Relaxed structures from a DFT study of the reaction SnCl4(g) + H* → SnCl3* + HCl(g) (exchange with a surface group; the two bonds swap partners) at a surface Si atom that is rebonded to a step on H-covered Si(001)-2×1 with rebonded SB steps

They can include metastable forms and reference structures, such as a clean host or a free molecule. Learned potentials proposed many of the starting structures, and made any amorphous part.

A slab (Cl4H92Si204Sn), relaxed in r2SCAN+rVV10 with the first 128 atoms held:
301
Lattice="15.3748 0 0 0 30.7495 0 0 0 27.5" pbc="T T F"
H 1.922 0.789 6
H 5.766 0.789 6
H 9.609 0.789 6
H 13.453 0.789 6
H 1.922 3.055 6
H 5.766 3.055 6
H 9.609 3.055 6
H 13.453 3.055 6
H 1.922 4.633 6
H 5.766 4.633 6
H 9.609 4.633 6
H 13.453 4.633 6
H 1.922 6.899 6
H 5.766 6.899 6
H 9.609 6.899 6
H 13.453 6.899 6
H 1.922 8.476 6
H 5.766 8.476 6
H 9.609 8.476 6
H 13.453 8.476 6
H 1.922 10.742 6
H 5.766 10.742 6
H 9.609 10.742 6
H 13.453 10.742 6
H 1.922 12.32 6
H 5.766 12.32 6
H 9.609 12.32 6
H 13.453 12.32 6
H 1.922 14.586 6
H 5.766 14.586 6
H 9.609 14.586 6
H 13.453 14.586 6
H 1.922 16.164 6
H 5.766 16.164 6
H 9.609 16.164 6
H 13.453 16.164 6
H 1.922 18.43 6
H 5.766 18.43 6
H 9.609 18.43 6
H 13.453 18.43 6
H 1.922 20.007 6
H 5.766 20.007 6
H 9.609 20.007 6
H 13.453 20.007 6
H 1.922 22.273 6
H 5.766 22.273 6
H 9.609 22.273 6
H 13.453 22.273 6
H 1.922 23.851 6
H 5.766 23.851 6
H 9.609 23.851 6
H 13.453 23.851 6
H 1.922 26.117 6
H 5.766 26.117 6
H 9.609 26.117 6
H 13.453 26.117 6
H 1.922 27.695 6
H 5.766 27.695 6
H 9.609 27.695 6
H 13.453 27.695 6
H 1.922 29.961 6
H 5.766 29.961 6
H 9.609 29.961 6
H 13.453 29.961 6
Si 1.922 1.922 6.968
Si 5.766 1.922 6.968
Si 9.609 1.922 6.968
Si 13.453 1.922 6.968
Si 1.922 5.766 6.968
Si 5.766 5.766 6.968
Si 9.609 5.766 6.968
Si 13.453 5.766 6.968
Si 1.922 9.609 6.968
Si 5.766 9.609 6.968
Si 9.609 9.609 6.968
Si 13.453 9.609 6.968
Si 1.922 13.453 6.968
Si 5.766 13.453 6.968
Si 9.609 13.453 6.968
Si 13.453 13.453 6.968
Si 1.922 17.297 6.968
Si 5.766 17.297 6.968
Si 9.609 17.297 6.968
Si 13.453 17.297 6.968
Si 1.922 21.14 6.968
Si 5.766 21.14 6.968
Si 9.609 21.14 6.968
Si 13.453 21.14 6.968
Si 1.922 24.984 6.968
Si 5.766 24.984 6.968
Si 9.609 24.984 6.968
Si 13.453 24.984 6.968
Si 1.922 28.828 6.968
Si 5.766 28.828 6.968
Si 9.609 28.828 6.968
Si 13.453 28.828 6.968
Si 0 1.922 8.327
Si 3.844 1.922 8.327
Si 7.687 1.922 8.327
Si 11.531 1.922 8.327
Si 0 5.766 8.327
Si 3.844 5.766 8.327
Si 7.687 5.766 8.327
Si 11.531 5.766 8.327
Si 0 9.609 8.327
Si 3.844 9.609 8.327
Si 7.687 9.609 8.327
Si 11.531 9.609 8.327
Si 0 13.453 8.327
Si 3.844 13.453 8.327
Si 7.687 13.453 8.327
Si 11.531 13.453 8.327
Si 0 17.297 8.327
Si 3.844 17.297 8.327
Si 7.687 17.297 8.327
Si 11.531 17.297 8.327
Si 0 21.14 8.327
Si 3.844 21.14 8.327
Si 7.687 21.14 8.327
Si 11.531 21.14 8.327
Si 0 24.984 8.327
Si 3.844 24.984 8.327
Si 7.687 24.984 8.327
Si 11.531 24.984 8.327
Si 0 28.828 8.327
Si 3.844 28.828 8.327
Si 7.687 28.828 8.327
Si 11.531 28.828 8.327
Si 0 3.844 9.63
Si 3.844 3.844 9.63
Si 7.688 3.844 9.63
Si 11.531 3.844 9.63
Si 3.863 11.527 9.615
Si 7.668 11.526 9.617
Si 11.551 11.526 9.615
Si 15.355 11.527 9.615
Si 3.863 26.911 9.616
Si 7.668 26.911 9.615
Si 11.551 26.911 9.616
Si 15.355 26.911 9.616
Si 3.869 15.38 9.669
Si 7.663 15.38 9.67
Si 11.556 15.381 9.669
Si 15.35 15.38 9.669
Si 3.876 19.218 9.711
Si 7.654 19.218 9.711
Si 11.564 19.219 9.71
Si 15.342 19.218 9.711
Si 3.869 23.056 9.669
Si 7.662 23.057 9.669
Si 11.556 23.056 9.669
Si 15.35 23.056 9.669
Si 3.845 7.718 9.794
Si 7.685 7.718 9.794
Si 11.533 7.718 9.794
Si 15.373 7.717 9.793
Si 3.846 30.719 9.795
Si 7.685 30.719 9.795
Si 11.533 30.719 9.795
Si 15.373 30.719 9.795
Si 1.922 3.843 10.944
Si 5.766 3.844 10.944
Si 9.609 3.843 10.944
Si 13.453 3.843 10.944
Si 1.922 11.498 10.868
Si 9.611 11.496 10.87
Si 1.922 26.94 10.869
Si 9.609 26.94 10.869
Si 5.764 11.581 10.957
Si 13.453 11.581 10.957
Si 1.922 15.381 10.953
Si 9.611 15.381 10.953
Si 1.922 19.218 11.006
Si 9.609 19.218 11.005
Si 1.922 23.056 10.953
Si 9.609 23.056 10.953
Si 5.766 26.857 10.958
Si 13.453 26.857 10.958
Si 5.765 15.428 11.074
Si 13.453 15.428 11.073
Si 5.765 23.009 11.073
Si 13.453 23.009 11.073
Si 1.921 7.757 11.233
Si 5.765 7.777 11.244
Si 9.61 7.756 11.234
Si 13.453 7.777 11.244
Si 5.765 19.218 11.174
Si 13.453 19.219 11.174
Si 1.922 30.679 11.234
Si 5.766 30.659 11.245
Si 9.609 30.679 11.234
Si 13.453 30.659 11.245
Si 1.921 13.394 12.161
Si 9.612 13.394 12.162
Si 1.922 25.043 12.161
Si 9.609 25.043 12.161
Si 5.764 13.47 12.34
Si 13.452 13.47 12.339
Si 1.922 17.269 12.304
Si 9.609 17.27 12.304
Si 1.922 21.167 12.304
Si 9.609 21.168 12.303
Si 5.766 24.967 12.338
Si 13.453 24.966 12.338
Si 1.922 2.01 12.429
Si 5.766 2.004 12.427
Si 9.609 2.01 12.429
Si 13.453 2.003 12.426
Si 1.922 5.678 12.428
Si 5.765 5.684 12.426
Si 9.609 5.677 12.429
Si 13.453 5.684 12.426
Si 1.921 9.848 12.522
Si 9.612 9.846 12.526
Si 1.922 28.588 12.525
Si 9.609 28.588 12.525
Si 5.761 9.878 12.557
Si 13.453 9.879 12.556
Si 5.766 17.273 12.556
Si 13.453 17.273 12.556
Si 5.766 21.164 12.556
Si 13.453 21.164 12.556
Si 5.766 28.558 12.559
Si 13.453 28.557 12.559
Si -0.002 2.638 13.642
Si 3.845 2.638 13.642
Si 7.686 2.639 13.642
Si 11.533 2.638 13.642
Si 3.845 5.05 13.642
Si 11.533 5.049 13.642
Si 15.373 5.049 13.641
Si 7.686 5.05 13.642
Si 0.062 13.133 13.567
Si 3.779 13.131 13.569
Si 7.751 13.138 13.563
Si 11.47 13.132 13.571
Si 0.063 25.303 13.567
Si 3.781 25.303 13.567
Si 7.75 25.303 13.567
Si 11.469 25.303 13.567
Si 0.023 10.634 13.735
Si 3.816 10.631 13.737
Si 7.709 10.641 13.719
Si 11.511 10.632 13.738
Si 0.024 27.802 13.736
Si 3.82 27.802 13.736
Si 7.711 27.802 13.736
Si 11.507 27.802 13.736
Si 0.115 17.18 13.804
Si 3.728 17.18 13.804
Si 7.803 17.183 13.804
Si 11.416 17.182 13.804
Si 0.116 21.256 13.804
Si 3.728 21.256 13.804
Si 7.803 21.257 13.804
Si 11.415 21.256 13.803
Si 0.71 15.067 14.9
Si 3.131 15.067 14.902
Si 8.399 15.07 14.898
Si 10.82 15.071 14.902
Si 0.712 23.369 14.9
Si 3.132 23.369 14.9
Si 8.399 23.37 14.9
Si 10.819 23.37 14.9
H -0.001 2.113 15.039
H 3.844 2.112 15.039
H 7.686 2.112 15.04
H 11.532 2.112 15.039
H -0.001 5.576 15.039
H 3.844 5.576 15.039
H 7.686 5.577 15.04
H 11.532 5.575 15.039
Si 0.715 19.218 14.98
Si 3.129 19.218 14.981
Si 8.402 19.22 14.98
Si 10.817 19.219 14.981
H 0.039 10.141 15.144
H 3.794 10.135 15.144
H 7.716 10.14 15.128
H 11.506 10.132 15.144
H 0.039 28.293 15.146
H 3.804 28.293 15.146
H 7.727 28.293 15.146
H 11.492 28.293 15.146
H 0.225 15.067 16.314
H 3.614 15.068 16.315
H 7.911 15.067 16.311
H 11.304 15.072 16.315
H 0.227 23.369 16.313
H 3.617 23.369 16.313
H 7.914 23.369 16.313
H 11.304 23.369 16.313
H 0.221 19.218 16.39
H 3.623 19.218 16.39
H 7.908 19.219 16.39
H 11.311 19.219 16.39
Cl 5.753 12.424 16.614
Cl 9.563 12.113 16.875
Sn 7.529 11.61 17.839
Cl 7.323 9.337 18.09
Cl 7.469 12.602 19.911

A slab (Cl4H92Si204Sn), relaxed in r2SCAN+rVV10 with the first 128 atoms held:
301
Lattice="15.3748 0 0 0 30.7495 0 0 0 27.5" pbc="T T F"
H 1.922 0.789 6
H 5.766 0.789 6
H 9.609 0.789 6
H 13.453 0.789 6
H 1.922 3.055 6
H 5.766 3.055 6
H 9.609 3.055 6
H 13.453 3.055 6
H 1.922 4.633 6
H 5.766 4.633 6
H 9.609 4.633 6
H 13.453 4.633 6
H 1.922 6.899 6
H 5.766 6.899 6
H 9.609 6.899 6
H 13.453 6.899 6
H 1.922 8.476 6
H 5.766 8.476 6
H 9.609 8.476 6
H 13.453 8.476 6
H 1.922 10.742 6
H 5.766 10.742 6
H 9.609 10.742 6
H 13.453 10.742 6
H 1.922 12.32 6
H 5.766 12.32 6
H 9.609 12.32 6
H 13.453 12.32 6
H 1.922 14.586 6
H 5.766 14.586 6
H 9.609 14.586 6
H 13.453 14.586 6
H 1.922 16.164 6
H 5.766 16.164 6
H 9.609 16.164 6
H 13.453 16.164 6
H 1.922 18.43 6
H 5.766 18.43 6
H 9.609 18.43 6
H 13.453 18.43 6
H 1.922 20.007 6
H 5.766 20.007 6
H 9.609 20.007 6
H 13.453 20.007 6
H 1.922 22.273 6
H 5.766 22.273 6
H 9.609 22.273 6
H 13.453 22.273 6
H 1.922 23.851 6
H 5.766 23.851 6
H 9.609 23.851 6
H 13.453 23.851 6
H 1.922 26.117 6
H 5.766 26.117 6
H 9.609 26.117 6
H 13.453 26.117 6
H 1.922 27.695 6
H 5.766 27.695 6
H 9.609 27.695 6
H 13.453 27.695 6
H 1.922 29.961 6
H 5.766 29.961 6
H 9.609 29.961 6
H 13.453 29.961 6
Si 1.922 1.922 6.968
Si 5.766 1.922 6.968
Si 9.609 1.922 6.968
Si 13.453 1.922 6.968
Si 1.922 5.766 6.968
Si 5.766 5.766 6.968
Si 9.609 5.766 6.968
Si 13.453 5.766 6.968
Si 1.922 9.609 6.968
Si 5.766 9.609 6.968
Si 9.609 9.609 6.968
Si 13.453 9.609 6.968
Si 1.922 13.453 6.968
Si 5.766 13.453 6.968
Si 9.609 13.453 6.968
Si 13.453 13.453 6.968
Si 1.922 17.297 6.968
Si 5.766 17.297 6.968
Si 9.609 17.297 6.968
Si 13.453 17.297 6.968
Si 1.922 21.14 6.968
Si 5.766 21.14 6.968
Si 9.609 21.14 6.968
Si 13.453 21.14 6.968
Si 1.922 24.984 6.968
Si 5.766 24.984 6.968
Si 9.609 24.984 6.968
Si 13.453 24.984 6.968
Si 1.922 28.828 6.968
Si 5.766 28.828 6.968
Si 9.609 28.828 6.968
Si 13.453 28.828 6.968
Si 0 1.922 8.327
Si 3.844 1.922 8.327
Si 7.687 1.922 8.327
Si 11.531 1.922 8.327
Si 0 5.766 8.327
Si 3.844 5.766 8.327
Si 7.687 5.766 8.327
Si 11.531 5.766 8.327
Si 0 9.609 8.327
Si 3.844 9.609 8.327
Si 7.687 9.609 8.327
Si 11.531 9.609 8.327
Si 0 13.453 8.327
Si 3.844 13.453 8.327
Si 7.687 13.453 8.327
Si 11.531 13.453 8.327
Si 0 17.297 8.327
Si 3.844 17.297 8.327
Si 7.687 17.297 8.327
Si 11.531 17.297 8.327
Si 0 21.14 8.327
Si 3.844 21.14 8.327
Si 7.687 21.14 8.327
Si 11.531 21.14 8.327
Si 0 24.984 8.327
Si 3.844 24.984 8.327
Si 7.687 24.984 8.327
Si 11.531 24.984 8.327
Si 0 28.828 8.327
Si 3.844 28.828 8.327
Si 7.687 28.828 8.327
Si 11.531 28.828 8.327
Si 0.001 3.844 9.63
Si 3.844 3.844 9.63
Si 7.687 3.844 9.63
Si 11.531 3.844 9.63
Si 3.864 11.526 9.616
Si 7.665 11.526 9.617
Si 11.554 11.527 9.613
Si 15.353 11.527 9.614
Si 3.863 26.91 9.616
Si 7.668 26.911 9.615
Si 11.551 26.911 9.616
Si 15.355 26.911 9.616
Si 3.869 15.38 9.669
Si 7.662 15.38 9.669
Si 11.557 15.381 9.668
Si 15.35 15.381 9.669
Si 3.877 19.218 9.711
Si 7.654 19.218 9.711
Si 11.564 19.218 9.711
Si 15.342 19.218 9.711
Si 3.869 23.056 9.669
Si 7.663 23.056 9.669
Si 11.556 23.056 9.669
Si 15.35 23.056 9.669
Si 3.846 7.718 9.795
Si 7.684 7.718 9.794
Si 11.534 7.717 9.793
Si 15.372 7.717 9.793
Si 3.846 30.719 9.795
Si 7.686 30.719 9.795
Si 11.533 30.719 9.795
Si 15.373 30.719 9.795
Si 1.923 3.844 10.945
Si 5.766 3.845 10.947
Si 9.609 3.844 10.945
Si 13.453 3.844 10.944
Si 1.92 11.5 10.864
Si 9.612 11.501 10.862
Si 1.922 26.94 10.869
Si 9.609 26.94 10.869
Si 5.763 11.576 10.963
Si 13.453 11.58 10.959
Si 1.921 15.382 10.952
Si 9.611 15.384 10.95
Si 1.922 19.218 11.007
Si 9.609 19.218 11.007
Si 1.922 23.056 10.953
Si 9.609 23.056 10.953
Si 5.766 26.857 10.958
Si 13.453 26.857 10.958
Si 5.765 15.426 11.074
Si 13.453 15.428 11.073
Si 5.766 23.008 11.073
Si 13.453 23.008 11.073
Si 1.92 7.756 11.231
Si 5.765 7.777 11.249
Si 9.61 7.754 11.229
Si 13.453 7.777 11.245
Si 5.766 19.217 11.175
Si 13.453 19.218 11.175
Si 1.922 30.68 11.235
Si 5.766 30.66 11.245
Si 9.609 30.679 11.234
Si 13.453 30.659 11.245
Si 1.921 13.395 12.16
Si 9.612 13.397 12.156
Si 1.922 25.043 12.161
Si 9.609 25.043 12.161
Si 5.763 13.469 12.341
Si 13.453 13.47 12.339
Si 1.922 17.268 12.305
Si 9.609 17.269 12.305
Si 1.922 21.167 12.304
Si 9.609 21.168 12.304
Si 5.766 24.966 12.338
Si 13.453 24.966 12.338
Si 1.922 2.01 12.43
Si 5.766 2.004 12.428
Si 9.609 2.01 12.429
Si 13.453 2.004 12.427
Si 1.922 5.678 12.43
Si 5.766 5.685 12.431
Si 9.609 5.677 12.43
Si 13.453 5.684 12.426
Si 1.917 9.848 12.513
Si 9.618 9.846 12.509
Si 1.922 28.588 12.525
Si 9.609 28.588 12.525
Si 5.759 9.875 12.57
Si 13.452 9.879 12.56
Si 5.766 17.271 12.557
Si 13.453 17.271 12.557
Si 5.766 21.164 12.556
Si 13.453 21.164 12.556
Si 5.766 28.558 12.559
Si 13.453 28.557 12.559
Si -0.001 2.639 13.642
Si 3.846 2.639 13.643
Si 7.686 2.638 13.643
Si 11.533 2.638 13.642
Si 7.687 5.05 13.646
Si 11.533 5.049 13.642
Si 15.373 5.05 13.642
Si 3.845 5.051 13.645
Si 0.063 13.133 13.567
Si 3.777 13.13 13.568
Si 7.754 13.139 13.561
Si 11.468 13.133 13.567
Si 0.063 25.303 13.567
Si 3.781 25.303 13.567
Si 7.75 25.303 13.567
Si 11.469 25.303 13.567
Si 0.025 10.634 13.734
Si 3.804 10.635 13.734
Si 7.723 10.647 13.701
Si 11.505 10.634 13.736
Si 0.024 27.802 13.736
Si 3.82 27.802 13.736
Si 7.711 27.802 13.736
Si 11.507 27.802 13.736
Si 0.116 17.179 13.805
Si 3.728 17.178 13.805
Si 7.803 17.179 13.805
Si 11.416 17.179 13.805
Si 0.116 21.256 13.804
Si 3.728 21.255 13.804
Si 7.803 21.256 13.804
Si 11.415 21.256 13.804
Si 0.712 15.065 14.902
Si 3.133 15.064 14.903
Si 8.399 15.065 14.904
Si 10.819 15.066 14.902
Si 0.712 23.369 14.9
Si 3.132 23.369 14.9
Si 8.399 23.369 14.9
Si 10.819 23.369 14.9
H -0.001 2.113 15.04
H 3.845 2.113 15.041
H 7.687 2.111 15.04
H 11.532 2.112 15.039
H -0.001 5.576 15.039
H 3.843 5.578 15.043
H 7.691 5.573 15.044
H 11.532 5.576 15.04
Si 0.715 19.217 14.98
Si 3.129 19.217 14.98
Si 8.402 19.218 14.98
Si 10.817 19.217 14.98
H 0.046 10.14 15.142
H 3.746 10.139 15.138
H 11.481 10.139 15.144
H 7.79 10.15 15.108
H 0.039 28.293 15.146
H 3.804 28.293 15.146
H 7.727 28.293 15.146
H 11.492 28.293 15.146
H 0.226 15.065 16.314
H 3.621 15.061 16.315
H 7.909 15.059 16.315
H 11.306 15.064 16.315
H 0.227 23.369 16.313
H 3.617 23.369 16.313
H 7.914 23.369 16.313
H 11.305 23.369 16.313
Cl 5.896 8.161 16.359
H 0.221 19.218 16.39
H 3.623 19.217 16.39
H 7.909 19.218 16.39
H 11.31 19.218 16.39
Cl 5.802 11.992 16.719
Sn 6.551 9.992 17.593
Cl 8.833 10.038 17.864
Cl 5.595 9.782 19.674

A slab (Cl4H92Si204Sn), relaxed in r2SCAN+rVV10 with the first 128 atoms held:
301
Lattice="15.3748 0 0 0 30.7495 0 0 0 27.5" pbc="T T F"
H 1.922 0.789 6
H 5.766 0.789 6
H 9.609 0.789 6
H 13.453 0.789 6
H 1.922 3.055 6
H 5.766 3.055 6
H 9.609 3.055 6
H 13.453 3.055 6
H 1.922 4.633 6
H 5.766 4.633 6
H 9.609 4.633 6
H 13.453 4.633 6
H 1.922 6.899 6
H 5.766 6.899 6
H 9.609 6.899 6
H 13.453 6.899 6
H 1.922 8.476 6
H 5.766 8.476 6
H 9.609 8.476 6
H 13.453 8.476 6
H 1.922 10.742 6
H 5.766 10.742 6
H 9.609 10.742 6
H 13.453 10.742 6
H 1.922 12.32 6
H 5.766 12.32 6
H 9.609 12.32 6
H 13.453 12.32 6
H 1.922 14.586 6
H 5.766 14.586 6
H 9.609 14.586 6
H 13.453 14.586 6
H 1.922 16.164 6
H 5.766 16.164 6
H 9.609 16.164 6
H 13.453 16.164 6
H 1.922 18.43 6
H 5.766 18.43 6
H 9.609 18.43 6
H 13.453 18.43 6
H 1.922 20.007 6
H 5.766 20.007 6
H 9.609 20.007 6
H 13.453 20.007 6
H 1.922 22.273 6
H 5.766 22.273 6
H 9.609 22.273 6
H 13.453 22.273 6
H 1.922 23.851 6
H 5.766 23.851 6
H 9.609 23.851 6
H 13.453 23.851 6
H 1.922 26.117 6
H 5.766 26.117 6
H 9.609 26.117 6
H 13.453 26.117 6
H 1.922 27.695 6
H 5.766 27.695 6
H 9.609 27.695 6
H 13.453 27.695 6
H 1.922 29.961 6
H 5.766 29.961 6
H 9.609 29.961 6
H 13.453 29.961 6
Si 1.922 1.922 6.968
Si 5.766 1.922 6.968
Si 9.609 1.922 6.968
Si 13.453 1.922 6.968
Si 1.922 5.766 6.968
Si 5.766 5.766 6.968
Si 9.609 5.766 6.968
Si 13.453 5.766 6.968
Si 1.922 9.609 6.968
Si 5.766 9.609 6.968
Si 9.609 9.609 6.968
Si 13.453 9.609 6.968
Si 1.922 13.453 6.968
Si 5.766 13.453 6.968
Si 9.609 13.453 6.968
Si 13.453 13.453 6.968
Si 1.922 17.297 6.968
Si 5.766 17.297 6.968
Si 9.609 17.297 6.968
Si 13.453 17.297 6.968
Si 1.922 21.14 6.968
Si 5.766 21.14 6.968
Si 9.609 21.14 6.968
Si 13.453 21.14 6.968
Si 1.922 24.984 6.968
Si 5.766 24.984 6.968
Si 9.609 24.984 6.968
Si 13.453 24.984 6.968
Si 1.922 28.828 6.968
Si 5.766 28.828 6.968
Si 9.609 28.828 6.968
Si 13.453 28.828 6.968
Si 0 1.922 8.327
Si 3.844 1.922 8.327
Si 7.687 1.922 8.327
Si 11.531 1.922 8.327
Si 0 5.766 8.327
Si 3.844 5.766 8.327
Si 7.687 5.766 8.327
Si 11.531 5.766 8.327
Si 0 9.609 8.327
Si 3.844 9.609 8.327
Si 7.687 9.609 8.327
Si 11.531 9.609 8.327
Si 0 13.453 8.327
Si 3.844 13.453 8.327
Si 7.687 13.453 8.327
Si 11.531 13.453 8.327
Si 0 17.297 8.327
Si 3.844 17.297 8.327
Si 7.687 17.297 8.327
Si 11.531 17.297 8.327
Si 0 21.14 8.327
Si 3.844 21.14 8.327
Si 7.687 21.14 8.327
Si 11.531 21.14 8.327
Si 0 24.984 8.327
Si 3.844 24.984 8.327
Si 7.687 24.984 8.327
Si 11.531 24.984 8.327
Si 0 28.828 8.327
Si 3.844 28.828 8.327
Si 7.687 28.828 8.327
Si 11.531 28.828 8.327
Si 0 3.844 9.63
Si 3.844 3.844 9.63
Si 7.688 3.844 9.63
Si 11.531 3.844 9.63
Si 3.862 11.527 9.614
Si 7.669 11.526 9.616
Si 11.553 11.527 9.614
Si 15.356 11.527 9.615
Si 3.863 26.911 9.616
Si 7.668 26.911 9.616
Si 11.551 26.911 9.616
Si 15.355 26.911 9.616
Si 3.867 15.381 9.668
Si 7.663 15.38 9.67
Si 11.556 15.38 9.669
Si 15.35 15.38 9.669
Si 3.876 19.218 9.711
Si 7.654 19.218 9.711
Si 11.564 19.218 9.711
Si 15.342 19.218 9.711
Si 3.868 23.056 9.669
Si 7.662 23.056 9.669
Si 11.556 23.056 9.669
Si 15.35 23.056 9.669
Si -0.001 7.717 9.793
Si 3.845 7.717 9.793
Si 7.686 7.718 9.794
Si 11.534 7.717 9.794
Si 3.846 30.719 9.795
Si 7.685 30.719 9.795
Si 11.533 30.719 9.795
Si 15.373 30.719 9.795
Si 1.922 3.844 10.944
Si 5.766 3.844 10.945
Si 9.609 3.844 10.945
Si 13.453 3.844 10.945
Si 1.922 11.497 10.869
Si 9.613 11.498 10.868
Si 1.922 26.94 10.869
Si 9.609 26.94 10.869
Si 5.763 11.581 10.955
Si 13.455 11.581 10.956
Si 1.922 15.38 10.954
Si 9.61 15.38 10.954
Si 1.922 19.218 11.006
Si 9.609 19.218 11.007
Si 1.922 23.056 10.953
Si 9.609 23.056 10.953
Si 5.766 26.857 10.958
Si 13.453 26.857 10.958
Si 5.764 15.43 11.071
Si 13.453 15.427 11.074
Si 5.765 23.009 11.073
Si 13.453 23.009 11.073
Si 1.922 7.757 11.234
Si 5.764 7.775 11.242
Si 9.61 7.755 11.232
Si 13.454 7.777 11.243
Si 5.765 19.218 11.174
Si 13.453 19.218 11.175
Si 1.922 30.679 11.234
Si 5.766 30.659 11.245
Si 9.609 30.68 11.235
Si 13.453 30.659 11.246
Si 1.923 13.393 12.163
Si 9.611 13.393 12.164
Si 1.922 25.043 12.161
Si 9.609 25.043 12.161
Si 5.762 13.472 12.335
Si 13.452 13.47 12.339
Si 1.922 17.269 12.304
Si 9.609 17.268 12.305
Si 1.922 21.168 12.304
Si 9.609 21.167 12.304
Si 5.766 24.967 12.338
Si 13.453 24.966 12.338
Si 1.922 2.01 12.429
Si 5.766 2.004 12.427
Si 9.609 2.011 12.43
Si 13.452 2.004 12.427
Si 1.922 5.678 12.428
Si 5.765 5.684 12.428
Si 9.609 5.678 12.431
Si 13.453 5.684 12.427
Si 1.923 9.849 12.525
Si 9.619 9.845 12.521
Si 1.922 28.588 12.525
Si 9.609 28.588 12.525
Si 5.759 9.876 12.552
Si 13.456 9.878 12.553
Si 5.765 17.272 12.557
Si 13.452 17.271 12.557
Si 5.765 21.165 12.556
Si 13.453 21.164 12.556
Si 5.766 28.557 12.559
Si 13.453 28.557 12.559
Si -0.002 2.638 13.642
Si 3.845 2.639 13.642
Si 7.686 2.64 13.643
Si 11.532 2.64 13.643
Si -0.002 5.05 13.642
Si 3.844 5.05 13.643
Si 7.686 5.051 13.645
Si 11.532 5.051 13.644
Si 0.062 13.133 13.567
Si 3.782 13.133 13.57
Si 7.745 13.141 13.563
Si 11.471 13.128 13.572
Si 0.062 25.303 13.567
Si 3.781 25.303 13.567
Si 7.75 25.303 13.567
Si 11.469 25.303 13.567
Si 0.024 10.634 13.735
Si 3.82 10.634 13.739
Si 7.71 10.648 13.696
Si 11.516 10.628 13.736
Si 0.024 27.802 13.736
Si 3.82 27.802 13.736
Si 7.711 27.802 13.736
Si 11.507 27.802 13.736
Si 0.115 17.18 13.804
Si 3.728 17.18 13.804
Si 7.802 17.18 13.806
Si 11.415 17.179 13.805
Si 0.115 21.256 13.804
Si 3.728 21.256 13.804
Si 7.803 21.256 13.804
Si 11.415 21.256 13.804
Si 0.712 15.066 14.902
Si 3.133 15.067 14.903
Si 8.395 15.067 14.906
Si 10.818 15.065 14.904
Si 0.712 23.369 14.9
Si 3.132 23.369 14.9
Si 8.399 23.37 14.9
Si 10.819 23.369 14.9
H 0 2.112 15.04
H 3.844 2.112 15.04
H 7.686 2.113 15.041
H 11.532 2.113 15.041
H 0 5.576 15.04
H 3.844 5.577 15.04
H 7.688 5.579 15.042
H 11.53 5.579 15.041
Si 0.714 19.218 14.981
Si 3.129 19.218 14.981
Si 8.401 19.218 14.981
Si 10.816 19.218 14.981
H 0.037 10.141 15.144
H 3.801 10.137 15.146
H 7.721 10.142 15.099
H 11.514 10.121 15.138
H 0.04 28.293 15.146
H 3.804 28.293 15.146
H 7.727 28.293 15.146
H 11.491 28.293 15.146
H 0.227 15.066 16.315
H 3.617 15.067 16.316
H 7.907 15.062 16.318
H 11.303 15.066 16.317
H 0.227 23.369 16.314
H 3.617 23.369 16.313
H 7.914 23.369 16.314
H 11.304 23.369 16.314
H 0.221 19.218 16.391
H 3.623 19.218 16.391
H 7.908 19.219 16.391
H 11.31 19.219 16.391
Cl 9.625 12.076 16.836
Cl 8.985 8.328 17.002
Cl 6.112 10.817 17.49
Sn 8.355 10.399 17.782
Cl 8.775 10.439 20.044
